Relaxed surfaces of LiGaZnSi3S3 (P2/m)

Miller indices refer to the conventional cell with roughly a = 60.3 Å, b = 3.8 Å, c = 6.3 Å, beta = 93.4°. A slab's termination, or an adsorbate's site, needn't be the most stable one. Unless it was free, the lattice is the bulk crystal's, which may come from another functional.

A (20-1) slab (32 Ga, 32 Li, 96 S, 96 Si and 32 Zn atoms), relaxed in r2SCAN+rVV10 with the first 108 atoms held:
288
Lattice="7.5547 0 0 0 60.8651 0 0 0 26.3338" pbc="T T F"
Zn 0 52.406 10.913
Zn 3.777 52.406 10.913
S 1.889 57.949 10.891
S 5.666 57.949 10.891
S 1.889 15.096 11.023
S 5.666 15.096 11.023
Si 0 38.781 10.991
Si 3.777 38.781 10.991
Si 0 34.273 11.105
Si 3.777 34.273 11.105
Ga 1.889 1.686 11.439
Ga 5.666 1.686 11.439
Si 0 20.743 11.446
Si 3.777 20.743 11.446
Zn 1.889 55.727 11.361
Zn 5.666 55.727 11.361
Si 1.889 37.554 11.585
Si 5.666 37.554 11.585
S 0 18.589 11.758
S 3.777 18.589 11.758
Li 0 59 11.807
Li 3.777 59 11.807
Zn 0 4.912 11.938
Zn 3.777 4.912 11.938
Si 1.889 24.039 11.946
Si 5.666 24.039 11.946
S 1.889 42.093 11.861
S 5.666 42.093 11.861
S 0 0.572 12.128
S 3.777 0.572 12.128
S 0 45.576 12.225
S 3.777 45.576 12.225
Zn 1.889 8.058 12.326
Zn 5.666 8.058 12.326
Ga 0 40.8 12.262
Ga 3.777 40.8 12.262
Si 1.889 21.727 12.414
Si 5.666 21.727 12.414
Si 0 27.343 12.443
Si 3.777 27.343 12.443
S 1.889 3.705 12.622
S 5.666 3.705 12.622
Ga 0 11.471 12.935
Ga 3.777 11.471 12.935
Si 0 25.036 12.899
Si 3.777 25.036 12.899
Si 1.889 30.647 12.94
Si 5.666 30.647 12.94
Li 1.889 44.266 12.908
Li 5.666 44.266 12.908
S 1.889 48.759 12.851
S 5.666 48.759 12.851
S 0 6.954 13.087
S 3.777 6.954 13.087
S 0 52.033 13.247
S 3.777 52.033 13.247
Li 1.889 14.72 13.425
Li 5.666 14.72 13.425
Si 1.889 28.34 13.394
Si 5.666 28.34 13.394
Si 0 33.951 13.435
Si 3.777 33.951 13.435
Ga 0 47.516 13.399
Ga 3.777 47.516 13.399
S 1.889 10.227 13.483
S 5.666 10.227 13.483
S 1.889 55.281 13.712
S 5.666 55.281 13.712
Si 0 31.643 13.891
Si 3.777 31.643 13.891
Si 1.889 37.259 13.92
Si 5.666 37.259 13.92
Zn 1.889 50.928 14.008
Zn 5.666 50.928 14.008
S 0 13.41 14.109
S 3.777 13.41 14.109
Ga 0 18.187 14.072
Ga 3.777 18.187 14.072
S 0 58.414 14.206
S 3.777 58.414 14.206
Si 1.889 34.948 14.388
Si 5.666 34.948 14.388
Zn 0 54.074 14.396
Zn 3.777 54.074 14.396
S 1.889 16.893 14.473
S 5.666 16.893 14.473
Li 0 60.852 14.527
Li 3.777 60.852 14.527
S 0 40.398 14.576
S 3.777 40.398 14.576
Si 1.889 21.433 14.749
Si 5.666 21.433 14.749
Si 0 38.243 14.887
Si 3.777 38.243 14.887
Ga 1.889 57.301 14.894
Ga 5.666 57.301 14.894
Zn 1.889 3.26 14.973
Zn 5.666 3.26 14.973
Si 0 24.713 15.229
Si 3.777 24.713 15.229
Si 0 20.205 15.343
Si 3.777 20.205 15.343
S 1.889 43.89 15.311
S 5.666 43.89 15.311
S 1.889 1.037 15.443
S 5.666 1.037 15.443
Zn 0 6.58 15.421
Zn 3.777 6.58 15.421
Li 5.666 12.939 6.685
Si 3.777 33.892 6.757
Si 7.551 33.892 6.76
Si 5.661 30.144 7.096
S 0 52.931 7.066
S 3.777 52.931 7.066
S 0.064 11.95 7.429
S 3.712 11.951 7.429
Si 5.664 34.992 7.374
Ga 1.889 47.041 7.438
Ga 5.666 47.04 7.438
Si 1.888 34.943 7.478
S 1.889 56.154 7.507
S 5.666 56.154 7.507
Si 3.96 31.726 7.668
Si 7.365 31.724 7.664
Li 1.889 15.338 7.801
S 3.778 40.37 7.772
S 7.553 40.37 7.771
Si 1.885 30.665 7.85
S 3.822 13.984 7.969
S 7.511 13.983 7.969
S 0 59.286 7.96
S 3.777 59.286 7.96
Zn 1.889 52.311 8.077
Zn 5.666 52.311 8.077
Zn 0 55.016 8.109
Zn 3.777 55.016 8.108
S 5.666 17.706 8.219
S 1.889 17.764 8.228
Si 1.889 22.328 8.165
Si 5.666 22.33 8.159
Ga 3.828 19.049 8.444
Ga 7.504 19.049 8.444
Si 1.888 37.047 8.398
Si 5.665 37.04 8.411
Ga 1.889 58.115 8.596
Ga 5.666 58.115 8.596
Si 3.778 38.493 8.673
Si 7.552 38.493 8.673
Li 1.888 41.557 8.898
Li 5.665 41.556 8.9
Li 0 0.41 9.049
Li 3.778 0.41 9.048
S 1.889 44.702 9.049
S 5.666 44.702 9.049
Li 5.666 11.214 9.113
Li 1.888 11.255 9.079
Si 0 21.315 9.14
Si 3.777 21.315 9.14
S 1.889 1.881 9.182
S 5.666 1.882 9.182
S 0 47.852 9.213
S 3.777 47.852 9.213
Zn 1.889 4.056 9.313
Zn 5.666 4.057 9.313
Si 5.665 29.082 9.301
Si 3.781 25.583 9.381
Si 7.552 25.583 9.381
S 0 5.276 9.542
S 3.777 5.276 9.542
Si 1.889 24.272 9.502
Si 5.666 24.265 9.509
Si 1.888 28.96 9.455
Zn 0.003 7.542 9.753
Zn 3.774 7.542 9.753
Ga 0 45.719 9.936
Ga 3.777 45.719 9.936
S 1.889 8.674 10.015
S 5.666 8.667 10.013
Si 3.832 27.803 10.043
Si 7.499 27.803 10.042
Si 3.796 32.18 10.013
Si 7.541 32.181 10.01
S 1.889 51.348 10.141
S 5.666 51.348 10.141
Ga 3.8 13.983 10.278
Ga 7.532 13.983 10.278
Li 1.889 48.972 10.305
Li 5.666 48.972 10.304
Si 1.888 35.532 10.406
Si 5.666 35.541 10.409
S 0 54.665 10.57
S 3.777 54.665 10.57
S 0.001 11.784 10.712
S 3.776 11.784 10.712
Li 5.666 17.467 10.731
Si 1.891 31.01 10.668
Si 5.669 30.96 10.675
Li 1.889 17.48 10.753
Li 1.889 41.506 15.58
Li 5.666 41.519 15.603
S 0.002 47.203 15.622
S 3.776 47.203 15.622
Si 1.886 27.976 15.666
Si 5.663 28.026 15.659
S 0 4.321 15.764
S 3.777 4.321 15.764
Si 5.666 23.446 15.924
Si 1.889 23.455 15.927
Li 1.889 10.014 16.029
Li 5.666 10.014 16.03
Ga 3.8 45.003 16.056
Ga 7.532 45.003 16.056
S 1.889 7.639 16.192
S 5.666 7.639 16.192
Si 3.791 26.806 16.323
Si 7.536 26.806 16.321
Si 3.833 31.183 16.291
Si 7.5 31.183 16.291
S 1.889 50.313 16.319
S 5.666 50.32 16.321
Ga 0 13.267 16.398
Ga 3.777 13.267 16.398
Zn 0.003 51.444 16.581
Zn 3.774 51.444 16.581
Si 1.888 34.714 16.832
Si 5.666 34.721 16.825
S 0 53.711 16.792
S 3.777 53.711 16.792
Si 1.889 30.026 16.879
Si 5.667 29.904 17.033
Si 3.78 33.403 16.953
Si 7.551 33.403 16.953
Zn 1.889 54.93 17.021
Zn 5.666 54.929 17.021
S 0 11.134 17.121
S 3.777 11.134 17.121
Si 0 37.671 17.193
Si 3.778 37.671 17.193
Li 5.666 47.773 17.221
S 1.889 57.105 17.152
S 5.666 57.104 17.152
S 1.889 14.284 17.285
S 5.666 14.284 17.285
Li 1.889 47.732 17.255
Li 0 58.576 17.286
Li 3.778 58.577 17.283
Li 1.889 17.43 17.436
Li 5.666 17.43 17.435
Ga 1.889 0.871 17.737
Ga 5.666 0.871 17.737
Si -0.001 20.493 17.661
Si 3.779 20.493 17.661
Si 1.889 21.94 17.936
Si 5.667 21.947 17.923
Ga 3.828 39.937 17.889
Ga 7.504 39.937 17.889
S 1.889 41.223 18.105
S 5.666 41.281 18.115
Zn 0 3.971 18.225
Zn 3.777 3.971 18.226
Si 1.889 36.659 18.168
Si 5.666 36.656 18.175
Zn 1.889 6.675 18.257
Zn 5.666 6.675 18.257
S 3.822 45.003 18.365
S 7.511 45.003 18.365
S 0 60.565 18.374
S 3.777 60.565 18.374
Si 1.892 28.321 18.483
Li 1.889 43.648 18.532
S 0 18.617 18.562
S 3.779 18.617 18.562
Si 3.967 27.262 18.669
Si 7.372 27.261 18.666
S 1.889 2.833 18.827
S 5.666 2.833 18.827
Ga 1.889 11.945 18.896
Ga 5.666 11.946 18.896
Si 1.89 24.044 18.857
S 0.065 47.036 18.905
S 3.712 47.036 18.905
Si 5.668 23.994 18.96
Si 5.67 28.842 19.237
S 0 6.056 19.268
S 3.777 6.056 19.268
Si 0 25.095 19.577
Si 3.781 25.095 19.575
Li 5.666 46.048 19.649

A (31-2) slab (40 Ga, 40 Li, 120 S, 120 Si and 40 Zn atoms), relaxed in r2SCAN+rVV10 with the first 134 atoms held:
360
Lattice="9.8288 0 0 -1.1089 60.3555 0 0 0 26.1629" pbc="T T F"
Ga 6.817 2.728 10.9
Si 8.116 22.751 10.944
Si 8.636 31.671 10.892
Si 6.678 39.496 10.9
Zn 0.07 51.941 10.874
S 4.827 8.209 11.046
Si 3.72 29.469 11.058
Li 5.066 49.651 11.147
S 5.616 58.456 11.14
S -0.082 6.01 11.219
Ga 0.426 14.83 11.161
Si 1.766 35.018 11.242
S 7.081 41.61 11.225
Ga 5.355 12.688 11.342
S 0.673 56.243 11.274
Si 8.633 25.007 11.395
Si 6.678 32.84 11.405
S 4.824 1.774 11.531
Si 3.708 22.854 11.546
Si 2.269 39.492 11.509
Li 0.129 45.214 11.456
S 5.541 51.889 11.549
Zn 0.411 8.234 11.645
S 3.448 18.314 11.578
Li 5.036 42.875 11.625
Si 1.762 28.403 11.74
S 0.595 49.678 11.678
Li 3.685 59.676 11.682
Zn 5.359 6.074 11.849
S 8.362 16.028 11.751
Si 7.187 35.094 11.847
Si 6.674 26.177 11.907
Zn 8.502 55.197 11.905
Si 2.27 32.868 12.013
S 5.499 45.243 12.002
Li 0.347 1.595 12.072
S 3.438 11.593 12.075
Li 8.824 18.396 12.128
Zn 3.621 53.036 12.108
S 8.32 9.382 12.205
Si 1.763 21.779 12.245
Si 0.324 38.417 12.208
S 0.584 42.957 12.176
S -0.792 59.496 12.223
Li 3.903 16.057 12.298
Si 7.183 28.431 12.348
Si 5.228 36.264 12.358
Ga 8.506 48.582 12.412
S 3.359 5.027 12.48
S 6.779 19.661 12.529
Si 2.266 26.253 12.511
S 4.114 55.261 12.534
S 8.245 2.815 12.614
Li 8.795 11.62 12.607
Ga 3.606 46.441 12.592
Si 0.312 31.802 12.695
S -0.795 53.061 12.707
Si 5.745 38.52 12.81
Zn 3.962 9.33 12.88
S 1.894 14.908 12.925
Si 7.182 21.775 12.854
Si 5.225 29.6 12.861
Ga 7.043 58.543 12.854
Si 0.82 36.265 12.969
Ga 8.583 41.799 13.02
Zn 8.755 4.982 13.063
S 6.813 12.873 13.084
Ga 2.374 19.655 13.143
S 4.145 48.581 13.078
Zn 2.203 56.472 13.1
Si 0.308 25.189 13.194
S -0.765 46.546 13.238
Ga 3.914 2.911 13.309
Si 5.732 31.854 13.301
Si 3.775 39.679 13.309
Zn 6.995 52.124 13.283
Si 5.213 22.934 13.353
S 1.924 8.393 13.455
Si 0.817 29.652 13.468
S 2.713 58.639 13.549
S 6.843 6.193 13.629
Ga 7.351 15.013 13.571
S 4.178 41.793 13.634
Li 2.163 49.834 13.556
Si 8.691 35.201 13.652
S 7.599 56.426 13.683
Ga 2.452 12.871 13.751
Si 5.73 25.19 13.805
Si 3.775 33.023 13.815
S 1.92 1.958 13.94
Si -0.634 39.675 13.918
Li 7.054 45.397 13.865
S 0.545 18.497 13.987
Si 0.804 23.037 13.955
Li 2.133 43.058 14.035
S 2.638 52.072 13.958
Zn 7.337 8.417 14.055
Si 8.687 28.586 14.15
S 7.52 49.861 14.087
Li 0.782 59.859 14.091
S 5.459 16.211 14.16
Zn 2.455 6.257 14.258
Si 3.771 26.36 14.316
Si 4.283 35.277 14.256
Zn 5.599 55.38 14.314
Si 9.196 33.051 14.423
S 2.595 45.426 14.412
Li 7.272 1.778 14.481
S 0.534 11.776 14.485
Li 5.921 18.579 14.537
Zn 0.717 53.219 14.518
S 5.416 9.565 14.614
Si 7.25 38.6 14.617
S 7.509 43.14 14.585
S 6.134 59.679 14.632
Li 1 16.24 14.707
Si 8.688 21.962 14.654
Si 4.279 28.614 14.758
Si 2.324 36.447 14.768
Ga 5.603 48.765 14.821
S 0.456 5.21 14.889
S 3.876 19.844 14.938
Si 9.192 26.436 14.921
S 1.211 55.444 14.944
S 5.342 2.998 15.023
Li 5.891 11.803 15.016
Ga 0.703 46.624 15.001
Si 7.237 31.985 15.105
S 6.13 53.244 15.117
Si 2.841 38.703 15.219
Zn 1.059 9.513 15.289
Si 4.279 21.958 15.263
Si 2.322 29.783 15.271
Ga 4.14 58.726 15.263
Si 3.37 25.507 7.227
Si 7.907 33.227 7.171
S 6.366 42.59 7.195
Li 5.631 1.306 7.32
S 4.493 8.971 7.277
S 9.068 11.313 7.297
Si 8.334 21.943 7.261
Li 0.455 13.456 7.425
Li 4.798 18.689 7.442
S 4.807 59.347 7.354
S 3.807 2.884 7.464
S 9.486 4.533 7.527
S 2.59 19.432 7.543
Si 2.14 35.197 7.465
S 0.971 44.205 7.543
S 0.282 55.107 7.542
Si 1.016 28.998 7.623
Zn 1.957 4.253 7.73
S 5.112 52.58 7.721
Li 4.747 11.221 7.801
Si 2.947 27.664 7.938
S 2.82 12.717 8.01
S 8.057 14.581 7.991
Si 6.715 35.33 8.02
Si 7.207 37.67 8.048
Si 6.629 31.53 8.112
Li 8.591 42.945 8.13
Ga 5.312 48.623 8.077
Zn -0.52 53.226 8.118
Si 5.756 25.027 8.203
S 0.281 48.014 8.172
Si 7.443 26.701 8.28
Si 1.621 37.317 8.297
S 5.103 46.312 8.33
Zn 9.464 9.456 8.424
Si 2.733 21.312 8.352
Si 0.765 22.6 8.379
S 0.321 40.823 8.444
Ga 5.126 41.454 8.436
Ga -0.08 45.827 8.414
S 7.693 8.027 8.529
Si -0.296 38.772 8.483
Ga 8.035 19.958 8.612
Si 6.786 29.067 8.588
Li 8.116 49.235 8.624
Ga 3.442 58.297 8.607
S 8.677 58.373 8.594
Zn 4.677 4.515 8.73
Si 1.43 31.069 8.658
Si 4.425 34.82 8.694
Li 3.053 44.857 8.703
Zn 8.41 56.177 8.66
Si 1.646 24.837 8.823
S 3.703 56.101 8.796
Ga 9.36 2.862 8.942
S 2.923 5.949 8.93
Ga 8.184 12.602 8.917
Si 6.725 22.849 8.936
Si -0.324 32.655 8.893
Si 5.369 39.073 8.977
Zn 3.516 51.776 8.955
S 7.584 1.569 9.08
Zn 3.441 8.351 9.088
S 6.427 18.381 9.074
S 8.425 51.581 9.134
Li 6.538 59.322 9.075
Zn 8.497 6.07 9.265
Ga 3.141 14.407 9.267
Si 4.692 28.305 9.328
Si 0.481 34.91 9.297
S 3.408 49.527 9.334
S 1.45 15.862 9.371
Si -0.352 26.114 9.419
Zn 1.729 55.144 9.44
Li 3.296 1.516 9.471
Si 5.078 32.65 9.529
Zn 6.357 52.774 9.57
S 6.295 11.424 9.71
Li 7.089 15.823 9.663
Li 1.944 18.182 9.683
Si 4.692 21.713 9.724
S 3.507 42.548 9.699
S 1.408 9.185 9.806
Si 3.265 38.181 9.776
S 8.24 44.943 9.815
Si 0.352 28.343 9.851
Si 8.18 35.94 9.886
S 2.025 59.45 9.897
Li 1.889 11.503 9.972
Ga 1.568 48.355 10.02
S 6.445 4.865 10.08
Ga 6.406 46.237 10.141
S 7.056 55.036 10.09
S 1.312 2.658 10.205
S -0.135 19.484 10.158
Si 5.114 26.137 10.16
Si 3.111 31.569 10.248
S 2.067 52.973 10.268
Zn 6.875 9.147 10.404
Ga 0.08 58.363 10.448
S 4.925 14.797 10.537
Si 0.285 21.598 10.463
Si 8.168 29.413 10.462
Si 8.613 38.209 10.507
Ga 1.57 41.53 10.481
Si 3.763 36.04 10.579
S 7.069 48.404 10.633
Zn 1.858 4.922 10.705
S -0.072 12.682 10.708
Zn 5.103 56.251 10.669
Ga 5.226 19.564 10.756
Si 3.117 24.983 10.757
S 2.182 46.312 10.785
S 8.776 15.142 15.378
Si 7.841 36.47 15.405
Ga 5.732 41.89 15.407
Zn 5.854 5.203 15.494
S 3.888 13.05 15.53
S 1.201 48.772 15.455
Zn -0.73 56.531 15.458
Si 7.195 25.414 15.584
S 6.033 46.657 15.626
Ga 1.049 3.091 15.715
Ga 9.388 19.924 15.682
Si 2.344 23.245 15.656
Si 2.789 32.041 15.701
Si 0.844 39.856 15.7
Zn 4.083 52.307 15.758
S 8.89 8.481 15.895
Si 7.847 29.885 15.914
Ga 4.552 15.217 16.022
Si 5.844 35.317 16.003
S 1.264 41.97 16.005
S -0.184 58.795 15.958
S 3.902 6.418 16.072
Ga 9.39 13.099 16.143
S 4.512 56.588 16.083
Li -0.76 49.951 16.191
S 8.932 2.004 16.266
S 2.718 16.51 16.348
Si 2.777 25.513 16.277
Si 0.777 33.111 16.312
Si 7.693 23.272 16.387
Si 6.266 39.741 16.439
S -0.28 52.269 16.357
S 7.45 18.906 16.464
Li 9.013 43.272 16.48
Li 3.869 45.631 16.499
S 4.663 50.03 16.453
Zn 4.601 8.68 16.593
Si 5.88 28.804 16.634
Zn 9.229 6.31 16.723
Si 1.481 35.34 16.744
Li 7.661 59.938 16.692
S 7.549 11.927 16.829
Si 6.265 33.149 16.835
S -0.322 45.592 16.792
Si 0.647 26.544 16.866
Ga 7.817 47.047 16.896
Zn 2.46 55.384 16.898
S 2.532 9.873 17.029
Li 4.419 2.132 17.088
S 4.531 43.073 17.089
Zn 7.517 53.103 17.075
S 3.373 59.885 17.083
Zn 7.441 9.678 17.208
Si 5.588 22.381 17.186
Si 4.232 38.605 17.227
Ga 2.773 48.851 17.246
S 8.034 55.504 17.233
Ga 1.597 58.592 17.22
Si 1.453 28.798 17.27
Si -0.518 36.617 17.339
S 7.254 5.353 17.367
Zn 6.28 56.939 17.433
Zn 2.548 5.277 17.503
Li 2.842 12.218 17.539
Li 7.904 16.597 17.46
Si 6.533 26.634 17.469
Si -0.301 30.384 17.504
S 2.28 3.08 17.569
Ga 7.516 3.157 17.556
Si 4.172 32.387 17.575
Ga 2.923 41.496 17.551
S 3.264 53.427 17.634
Ga 1.209 15.627 17.749
Ga 5.832 20 17.726
S 0.808 20.63 17.719
Si 1.424 22.682 17.679
Zn 1.494 51.998 17.738
S 5.855 15.142 17.833
Si 0.364 38.854 17.784
Si 8.224 40.142 17.811
Si 9.337 24.137 17.866
Si 3.515 34.753 17.883
Zn 1.649 8.228 18.045
S 0.847 13.44 17.991
Li 2.366 18.509 18.033
Si 5.202 36.427 17.96
Ga 5.646 12.831 18.086
Si 3.751 23.784 18.115
Si 4.243 26.124 18.143
Si 4.329 29.924 18.051
Si 8.01 33.79 18.224
S 2.9 46.873 18.172
S 8.138 48.737 18.152
S 5.845 8.874 18.442
Li 6.211 50.233 18.362
Zn -0.828 57.201 18.433
Si 0.113 32.456 18.54
S 0.846 6.347 18.621
S 0.158 17.249 18.62
S 8.368 42.022 18.62
S 1.472 56.921 18.636
Si 8.817 26.257 18.698
Li 6.159 42.765 18.721
Li 0.674 47.998 18.738
S 7.15 58.57 18.699
S 6.15 2.107 18.809
Li 5.327 60.148 18.843
Si 7.588 35.947 18.936
Si 2.624 39.511 18.902
S 1.89 50.141 18.866
S 6.465 52.483 18.886
S 4.592 18.864 18.968
Si 3.05 28.227 18.992
